Relaxed structures from a DFT study of C on Ga's site at the As core of the 30° Shockley partial in GaAs (F-43m)

They can include metastable forms and reference structures, such as a clean host or a free molecule. Learned potentials proposed many of the starting structures, and made any amorphous part.

The defect in the dipole's cell (As288CGa287, charge -1), relaxed in r2SCAN:
576
Lattice="21.4436 -19.6645 0.9696 20.3312 19.6645 -0.8532 0 0 16.0337" pbc="T T T"
As 12.498 9.396 -0.359
Ga 28.73 10.229 -0.285
As 17.186 6.123 -0.184
As 24.153 6.128 -0.153
Ga 19.509 6.94 -0.152
Ga 26.458 6.945 -0.207
As 19.497 9.397 -0.164
As 26.432 9.399 -0.208
Ga 14.83 10.21 -0.233
Ga 21.817 10.218 -0.159
As 14.861 12.673 -0.204
Ga 24.156 13.502 -0.155
Ga 17.235 3.667 -0.119
Ga 24.216 3.674 -0.1
As 21.837 12.676 -0.124
Ga 17.194 13.487 -0.132
As 24.258 15.955 -0.106
As 17.261 15.943 -0.044
Ga 19.594 16.776 -0.019
Ga 15.043 0.401 0.068
As 10.508 -3.618 0.238
Ga 12.871 -2.863 0.22
Ga 26.856 -2.861 0.237
As 12.725 -0.428 0.182
As 29.297 -6.938 0.405
Ga 10.653 -6.118 0.43
As 31.645 -3.585 0.397
Ga 31.626 -6.068 0.497
As 8.389 -6.997 0.608
Ga 6.27 -2.88 0.714
Ga 34.004 -2.806 0.863
As 6.329 -0.431 0.93
Ga 4.031 0.421 0.965
As 41.195 -0.424 1.103
Ga 38.916 0.417 1.164
As 4.247 2.874 1.208
As 34.162 -0.362 1.282
Ga 6.612 3.649 1.268
As 6.65 6.119 1.37
Ga 34.487 3.751 1.51
As 34.525 6.193 1.541
Ga 8.989 6.917 1.555
Ga 11.331 10.249 1.617
As 11.382 2.78 1.712
As 32.188 2.996 1.676
As 13.677 6.109 1.726
Ga 29.907 6.996 1.671
As 29.891 9.435 1.692
Ga 13.716 3.642 1.808
Ga 27.675 3.679 1.85
As 27.62 6.136 1.789
Ga 16.007 6.934 1.806
As 16.002 9.395 1.785
As 22.962 9.389 1.843
Ga 18.329 10.212 1.837
Ga 25.271 10.201 1.807
As 25.264 12.65 1.843
As 18.429 2.854 1.902
As 25.378 2.855 1.91
Ga 20.739 3.669 1.915
As 20.678 6.122 1.859
Ga 22.99 6.936 1.852
As 18.352 12.671 1.873
Ga 20.676 13.493 1.888
Ga 23.08 16.786 1.934
As 16.29 -0.423 2.041
As 23.213 -0.421 2.047
As 30.039 -0.409 1.955
Ga 18.579 0.403 2.029
Ga 25.514 0.401 2.009
As 20.75 15.949 1.963
As 18.727 -16.784 2.214
Ga 21.042 -15.956 2.183
As 14.047 -3.71 2.226
As 21.035 -3.686 2.189
Ga 16.358 -2.874 2.171
Ga 23.349 -2.873 2.192
As 21.105 -13.499 2.257
Ga 16.498 -12.666 2.314
Ga 23.427 -12.681 2.269
As 16.5 -10.216 2.336
As 23.449 -10.225 2.295
Ga 18.81 -9.404 2.292
Ga 25.778 -9.42 2.342
As 18.785 -6.951 2.272
As 25.768 -6.961 2.312
Ga 14.149 -6.155 2.323
Ga 21.098 -6.139 2.258
As 28.049 -3.681 2.287
Ga 30.372 -2.823 2.323
Ga 11.614 0.374 2.255
Ga 11.867 -9.422 2.414
As 11.848 -6.973 2.397
Ga 28.094 -6.138 2.382
Ga 32.166 0.655 2.377
As 30.453 -10.266 2.486
As 32.797 -6.937 2.537
Ga 9.502 -2.971 2.531
Ga 7.236 -6.216 2.638
As 7.233 -3.781 2.727
Ga 35.14 -6.151 2.758
As 35.196 -3.692 2.845
Ga 37.554 -2.889 2.939
As 2.837 -0.412 2.941
Ga 0.55 0.419 3.011
Ga 7.346 0.432 3.011
As 37.78 -0.434 3.153
As 9.519 -0.609 3.269
Ga 35.5 0.369 3.252
As 7.761 2.852 3.313
As 35.613 2.86 3.466
Ga 10.156 3.592 3.64
As 10.158 6.076 3.604
Ga 33.37 7.019 3.555
Ga 31.081 3.851 3.69
As 31.048 6.267 3.681
Ga 12.49 6.93 3.702
As 12.497 9.406 3.651
Ga 28.732 10.211 3.723
As 14.947 2.851 3.843
As 28.838 2.863 3.842
As 17.196 6.131 3.825
Ga 26.459 6.942 3.801
As 19.492 9.395 3.845
As 26.429 9.391 3.799
Ga 14.831 10.221 3.777
As 14.856 12.685 3.806
As 21.909 2.85 3.932
Ga 17.259 3.679 3.889
Ga 24.212 3.667 3.908
As 24.154 6.121 3.854
Ga 19.515 6.941 3.857
Ga 21.808 10.21 3.852
As 21.814 12.664 3.887
Ga 17.19 13.492 3.881
Ga 24.125 13.483 3.863
As 24.154 15.935 3.939
Ga 22.042 0.398 4.037
Ga 28.91 0.381 3.979
As 17.254 15.948 3.972
Ga 19.589 16.781 3.989
As 12.962 -0.457 4.137
As 19.743 -0.416 4.053
As 26.625 -0.423 4.056
Ga 15.206 0.41 4.051
As 22.189 -16.783 4.176
Ga 17.576 -15.96 4.236
Ga 24.525 -15.958 4.188
As 17.536 -3.684 4.191
As 24.524 -3.694 4.223
Ga 19.847 -2.868 4.171
As 17.636 -13.5 4.303
As 24.588 -13.501 4.271
Ga 19.948 -12.681 4.27
Ga 26.93 -12.711 4.341
As 19.962 -10.224 4.296
Ga 15.338 -9.4 4.345
Ga 22.281 -9.41 4.295
As 15.311 -6.952 4.327
As 22.262 -6.955 4.274
Ga 17.616 -6.134 4.271
Ga 24.585 -6.148 4.299
Ga 12.975 -2.917 4.278
Ga 26.844 -2.868 4.256
As 13.028 -10.202 4.42
As 26.956 -10.241 4.358
As 29.3 -6.939 4.412
As 10.741 -3.881 4.42
As 31.661 -3.585 4.402
Ga 29.289 -9.416 4.464
Ga 10.729 -6.288 4.461
Ga 31.632 -6.07 4.503
As 8.4 -7.017 4.611
Ga 6.114 -2.883 4.751
Ga 34.045 -2.846 4.858
As 6.156 -0.422 4.94
Ga 32.249 0.651 4.862
Ga 3.916 0.44 4.992
As 41.164 -0.418 5.125
Ga 38.872 0.415 5.201
As 4.225 2.884 5.227
As 34.371 -0.43 5.28
Ga 6.595 3.669 5.317
As 6.643 6.132 5.397
Ga 34.504 3.767 5.485
As 34.524 6.213 5.542
As 32.225 2.978 5.639
Ga 8.988 6.923 5.575
Ga 11.331 10.253 5.629
As 11.43 2.8 5.704
As 13.69 6.127 5.732
Ga 29.9 7.006 5.714
As 29.891 9.441 5.719
As 9.584 -0.632 5.833
Ga 13.743 3.668 5.809
Ga 27.666 3.682 5.829
As 27.614 6.138 5.8
Ga 16.017 6.944 5.813
As 16.004 9.402 5.792
Ga 18.329 10.212 5.847
Ga 25.274 10.206 5.814
As 25.271 12.656 5.847
As 30.237 -0.351 5.95
As 18.438 2.859 5.916
As 25.37 2.854 5.92
Ga 20.746 3.672 5.928
As 20.683 6.126 5.869
Ga 22.994 6.939 5.859
As 22.965 9.392 5.851
As 18.348 12.667 5.882
Ga 20.667 13.487 5.903
Ga 25.476 0.399 6.045
As 20.716 15.941 5.984
Ga 23.025 16.781 5.968
As 16.321 -0.418 6.083
As 23.186 -0.425 6.069
Ga 11.779 0.381 6.089
Ga 18.602 0.409 6.056
As 18.716 -16.785 6.224
Ga 21.035 -15.956 6.192
As 21.013 -3.685 6.199
Ga 16.404 -2.871 6.209
Ga 23.332 -2.876 6.203
As 21.103 -13.499 6.265
Ga 16.498 -12.657 6.32
Ga 23.427 -12.681 6.278
As 16.493 -10.207 6.346
As 23.451 -10.223 6.302
Ga 18.804 -9.398 6.302
Ga 25.782 -9.416 6.349
As 25.776 -6.954 6.318
As 18.774 -6.946 6.283
Ga 14.16 -6.157 6.347
Ga 21.088 -6.136 6.268
As 14.116 -3.71 6.293
As 28.073 -3.661 6.291
Ga 30.401 -2.785 6.321
Ga 28.105 -6.125 6.388
Ga 9.583 -3.025 6.436
As 30.453 -10.262 6.498
Ga 11.88 -9.446 6.464
As 11.875 -7.015 6.472
As 32.796 -6.933 6.549
Ga 7.241 -6.187 6.628
As 7.263 -3.747 6.693
Ga 35.138 -6.147 6.779
As 35.188 -3.687 6.881
Ga 7.49 0.366 6.893
Ga 37.544 -2.875 6.962
As 2.794 -0.42 6.97
Ga 0.532 0.426 7.029
As 37.704 -0.413 7.202
Ga 35.409 0.45 7.335
As 7.811 2.804 7.306
As 35.595 2.912 7.481
Ga 10.186 3.576 7.645
As 10.168 6.066 7.607
Ga 33.37 6.998 7.578
Ga 31.082 3.728 7.677
As 31.068 6.18 7.679
Ga 12.494 6.931 7.71
As 12.5 9.407 7.66
Ga 28.727 10.247 7.727
As 28.809 2.884 7.841
As 17.196 6.133 7.834
Ga 26.458 6.945 7.812
As 26.432 9.397 7.807
Ga 14.834 10.217 7.787
As 14.862 12.678 7.816
Ga 28.992 0.439 7.915
As 14.94 2.856 7.851
As 21.912 2.852 7.946
Ga 17.253 3.678 7.899
Ga 24.215 3.673 7.92
As 24.153 6.127 7.866
Ga 19.515 6.944 7.867
As 19.495 9.398 7.855
Ga 21.811 10.215 7.861
As 21.822 12.67 7.896
Ga 17.195 13.49 7.891
Ga 24.134 13.495 7.865
As 24.181 15.947 7.939
As 26.69 -0.411 8.035
As 17.265 15.944 7.982
Ga 19.599 16.777 8.017
As 12.856 -0.432 8.143
As 19.742 -0.417 8.082
Ga 15.127 0.407 8.05
Ga 22.035 0.4 8.063
As 22.182 -16.779 8.186
Ga 17.577 -15.953 8.25
Ga 24.515 -15.95 8.205
As 17.537 -3.684 8.238
As 24.53 -3.688 8.225
Ga 19.847 -2.869 8.2
As 17.635 -13.494 8.312
As 24.585 -13.495 8.283
Ga 19.949 -12.678 8.279
As 19.964 -10.221 8.302
Ga 22.283 -9.407 8.302
As 22.264 -6.951 8.279
Ga 17.613 -6.135 8.292
Ga 24.589 -6.145 8.305
Ga 12.938 -2.887 8.285
Ga 26.853 -2.861 8.254
Ga 26.924 -12.697 8.359
As 26.954 -10.232 8.369
Ga 15.334 -9.404 8.365
As 15.307 -6.954 8.357
As 29.298 -6.937 8.422
As 31.648 -3.585 8.414
As 13.028 -10.218 8.466
Ga 29.288 -9.413 8.475
Ga 10.707 -6.177 8.47
Ga 31.628 -6.068 8.515
As 10.678 -3.751 8.51
As 8.399 -6.982 8.61
Ga 6.152 -2.862 8.729
Ga 34.009 -2.806 8.88
As 6.262 -0.409 8.895
Ga 3.99 0.42 8.958
As 41.183 -0.423 9.139
Ga 38.907 0.416 9.192
As 4.236 2.873 9.223
As 34.167 -0.362 9.301
Ga 6.609 3.641 9.303
As 6.651 6.115 9.393
Ga 34.488 3.753 9.529
As 34.524 6.197 9.563
Ga 8.992 6.914 9.576
Ga 11.331 10.25 9.637
As 9.442 -0.578 9.749
As 11.418 2.788 9.72
As 32.189 2.996 9.693
As 13.688 6.124 9.741
Ga 29.908 7.002 9.686
As 29.89 9.442 9.705
Ga 13.724 3.661 9.817
As 27.621 6.14 9.808
Ga 16.014 6.945 9.822
As 16.008 9.404 9.804
Ga 25.275 10.212 9.819
As 18.426 2.856 9.927
As 25.378 2.857 9.929
Ga 20.737 3.671 9.936
Ga 27.676 3.682 9.868
As 20.679 6.125 9.879
Ga 22.991 6.94 9.87
As 22.966 9.394 9.86
Ga 18.334 10.218 9.858
As 18.357 12.676 9.896
As 25.276 12.662 9.852
Ga 20.681 13.498 9.915
As 30.042 -0.409 9.971
Ga 25.512 0.403 10.031
As 20.763 15.952 10.007
Ga 23.098 16.788 9.995
As 16.272 -0.416 10.084
As 23.211 -0.42 10.074
Ga 11.611 0.343 10.118
Ga 18.565 0.405 10.064
As 18.723 -16.784 10.231
Ga 21.038 -15.954 10.203
As 21.033 -3.684 10.21
Ga 16.351 -2.865 10.238
Ga 23.348 -2.872 10.21
As 21.104 -13.498 10.274
Ga 16.497 -12.663 10.334
Ga 23.426 -12.68 10.289
As 23.449 -10.224 10.311
Ga 18.809 -9.401 10.312
As 25.768 -6.962 10.328
As 18.782 -6.949 10.294
Ga 21.096 -6.137 10.278
As 14.036 -3.687 10.336
As 28.05 -3.681 10.302
Ga 30.373 -2.822 10.338
As 16.498 -10.213 10.357
Ga 25.779 -9.421 10.362
Ga 14.14 -6.132 10.363
Ga 28.094 -6.138 10.398
Ga 32.169 0.655 10.394
As 30.454 -10.268 10.504
Ga 11.859 -9.389 10.481
As 11.832 -6.931 10.5
As 32.797 -6.936 10.556
Ga 7.245 -6.18 10.633
Ga 9.508 -2.83 10.572
As 7.259 -3.746 10.692
Ga 35.14 -6.15 10.778
As 35.197 -3.691 10.866
Ga 7.57 0.369 10.939
Ga 37.556 -2.89 10.964
As 2.85 -0.411 10.967
Ga 0.562 0.419 11.041
As 37.784 -0.436 11.182
Ga 35.503 0.366 11.275
As 7.789 2.82 11.321
As 35.616 2.856 11.481
Ga 10.155 3.572 11.642
As 10.165 6.064 11.618
Ga 33.37 7.019 11.579
Ga 31.083 3.852 11.707
As 31.048 6.269 11.696
Ga 12.488 6.925 11.718
As 12.499 9.403 11.669
Ga 28.733 10.208 11.732
As 17.191 6.128 11.842
Ga 26.459 6.948 11.819
As 26.43 9.399 11.814
Ga 14.83 10.22 11.796
As 14.857 12.684 11.826
As 14.922 2.844 11.859
As 28.84 2.864 11.859
Ga 17.239 3.673 11.91
Ga 24.211 3.669 11.927
As 24.155 6.125 11.872
Ga 19.512 6.944 11.876
As 19.5 9.4 11.863
Ga 21.82 10.222 11.87
As 21.842 12.679 11.907
Ga 17.192 13.493 11.902
Ga 24.158 13.509 11.876
Ga 28.913 0.382 11.996
As 21.907 2.853 11.952
As 17.258 15.949 11.997
As 24.272 15.961 11.982
Ga 19.595 16.781 12.018
As 19.727 -0.413 12.086
As 26.629 -0.423 12.073
Ga 15.095 0.397 12.068
Ga 22.031 0.4 12.063
As 22.193 -16.783 12.192
Ga 24.53 -15.956 12.204
As 17.551 -3.681 12.229
As 24.529 -3.694 12.237
Ga 19.857 -2.864 12.198
As 12.813 -0.427 12.15
Ga 17.578 -15.963 12.254
As 17.64 -13.504 12.319
As 24.591 -13.5 12.289
Ga 19.951 -12.683 12.287
As 19.967 -10.227 12.311
Ga 22.284 -9.411 12.312
As 22.266 -6.957 12.289
Ga 17.617 -6.132 12.297
Ga 24.588 -6.148 12.315
Ga 26.847 -2.868 12.271
Ga 26.935 -12.717 12.364
As 26.958 -10.245 12.377
Ga 15.34 -9.395 12.369
As 15.31 -6.947 12.355
As 29.3 -6.94 12.429
As 31.66 -3.586 12.419
Ga 12.87 -2.858 12.373
As 13.032 -10.201 12.457
Ga 29.29 -9.418 12.482
Ga 31.631 -6.071 12.521
As 8.393 -7.018 12.607
Ga 10.668 -6.16 12.551
As 10.516 -3.689 12.743
Ga 6.27 -2.828 12.746
Ga 34.041 -2.846 12.875
As 6.301 -0.381 12.92
Ga 32.248 0.651 12.879
Ga 4.022 0.433 12.971
As 41.184 -0.418 13.156
Ga 38.887 0.414 13.227
As 4.244 2.882 13.235
As 34.368 -0.431 13.299
Ga 6.619 3.635 13.324
As 6.653 6.109 13.414
Ga 34.507 3.757 13.499
As 34.532 6.198 13.553
Ga 8.99 6.916 13.584
Ga 11.33 10.249 13.645
As 11.345 2.69 13.724
As 32.225 2.977 13.655
As 13.662 6.079 13.747
Ga 29.903 7.007 13.729
As 29.889 9.443 13.733
Ga 13.671 3.598 13.821
Ga 27.668 3.684 13.845
As 27.616 6.141 13.816
Ga 15.993 6.918 13.829
As 15.997 9.384 13.808
Ga 25.303 10.242 13.831
As 18.427 2.859 13.933
As 25.373 2.855 13.935
Ga 20.741 3.675 13.945
As 20.686 6.132 13.886
Ga 23.001 6.953 13.876
As 22.987 9.414 13.868
Ga 18.326 10.205 13.863
As 18.355 12.664 13.899
As 25.326 12.712 13.861
Ga 20.679 13.491 13.917
As 9.418 -1.043 13.961
As 30.238 -0.352 13.966
As 20.751 15.947 14
Ga 23.076 16.785 13.974
As 16.242 -0.411 14.109
As 23.191 -0.425 14.083
Ga 11.529 0.211 14.144
Ga 18.548 0.408 14.077
Ga 25.48 0.401 14.06
As 18.722 -16.786 14.242
Ga 21.042 -15.96 14.209
As 21.03 -3.687 14.214
Ga 16.395 -2.859 14.227
Ga 23.344 -2.876 14.219
As 21.106 -13.502 14.283
Ga 16.503 -12.663 14.335
Ga 23.43 -12.684 14.295
As 23.453 -10.226 14.32
Ga 18.812 -9.403 14.317
As 18.786 -6.952 14.297
As 25.777 -6.955 14.334
Ga 21.097 -6.139 14.284
As 14.102 -3.694 14.31
As 28.074 -3.662 14.308
Ga 30.4 -2.786 14.338
As 16.503 -10.214 14.358
Ga 25.783 -9.417 14.365
Ga 14.151 -6.145 14.368
Ga 28.106 -6.126 14.404
As 30.453 -10.268 14.514
Ga 11.87 -9.426 14.483
As 11.855 -6.98 14.5
C 9.545 -3.001 14.518
As 32.794 -6.936 14.566
Ga 7.327 -6.157 14.636
As 7.579 -3.672 14.672
Ga 35.135 -6.148 14.796
As 35.183 -3.688 14.898
Ga 37.537 -2.876 14.977
As 2.882 -0.415 14.973
Ga 7.586 0.26 14.993
Ga 0.594 0.42 15.045
As 37.703 -0.414 15.218
As 7.811 2.748 15.328
Ga 35.408 0.449 15.352
As 35.597 2.909 15.498
Ga 10.152 3.567 15.643
As 10.163 6.057 15.624
Ga 33.374 6.98 15.581
Ga 31.081 3.726 15.693
As 31.069 6.177 15.695
Ga 12.488 6.917 15.723
Ga 28.993 0.438 15.93
As 14.91 2.843 15.865
As 28.809 2.883 15.857
As 26.693 -0.412 16.05
As 21.913 2.853 15.959
As 19.74 -0.419 16.08
Ga 22.034 0.4 16.07
As 22.197 -16.782 16.201
Ga 24.529 -15.957 16.212
As 17.557 -3.69 16.231
As 24.535 -3.689 16.243
Ga 19.861 -2.869 16.207
Ga 17.58 -15.956 16.266
As 17.638 -13.498 16.328
As 24.591 -13.5 16.3
Ga 19.951 -12.681 16.295
As 19.968 -10.224 16.319
Ga 22.286 -9.409 16.319
As 22.269 -6.954 16.296
Ga 17.622 -6.141 16.299
Ga 24.592 -6.145 16.321
Ga 26.929 -12.7 16.366
As 26.955 -10.234 16.384
Ga 15.343 -9.413 16.372
As 15.319 -6.964 16.356
As 13.04 -10.242 16.453
Ga 29.288 -9.414 16.489
